Computed properties of Mn6Ge2P (P-62m)

The starting structure is a guess, made by putting other elements into another crystal's structure, and relaxing or resizing it with learned potentials.

Structure relaxed by PBEsol in the program Quantum ESPRESSO. Also run on that structure: the hybrid HSE06 (VASP). Relaxed separately: r2SCAN (VASP) and SCAN+rVV10 (VASP).

Computing times, on virtual CPUs of a shared Intel Xeon server
Method | k-points | One run
PBEsol (Quantum ESPRESSO) | 6×6×10 | 3.3 min on 8 CPUs
r2SCAN (VASP) | 6×6×10 | not given
SCAN+rVV10 (VASP) | 6×6×10 | not given
HSE06 (VASP) | 6×6×12 | not given
One run is the wall time to compute the 9-atom cell from scratch, at fixed geometry with those k-points, plus any analysis of its bands, orbitals and charges, which differs between methods. HSE06 (VASP) takes its exact exchange from every second k-point along each axis.

The formation energy's elemental references include antiferromagnetic fcc Mn and orthorhombic P. HSE06 tends to make a metal's bands too wide and its moments too large, so a GGA is often nearer to measurement. SCAN+rVV10 is the meta-GGA SCAN with nonlocal correlation for dispersion forces. The density of states is a broadened average over interpolated bands, and can be 20% or more from the value at the Fermi level itself. The spins were started parallel.

The crystal is hexagonal (P-62m). Its primitive cell in extended XYZ format, in Å:
9
Lattice="6.3385 0 0 -3.1693 5.4893 0 0 0 3.0786" pbc="T T T"
P 0 0 1.539
Mn 1.573 0 0
Mn 2.383 4.127 0
Mn -0.786 1.362 0
Mn 3.872 0 1.539
Mn 1.233 2.136 1.539
Mn -1.936 3.353 1.539
Ge 0 3.66 0
Ge 3.169 1.83 0

Method | Formation energy (eV/atom) | Spin moment per atom (μB) | Volume per atom (Å³) | Density of states at E_F (states/eV per atom)
PBEsol | −0.291 | 1.03 | 11.90 | 0.83
HSE06 | n/a | 1.10 | n/a | 0.16
r2SCAN | n/a | 1.98 | n/a | 0.27
SCAN+rVV10 | n/a | 1.95 | n/a | 0.33

It has no band gap in PBEsol, and the states at the Fermi level are mainly Mn d. It has none in HSE06 either.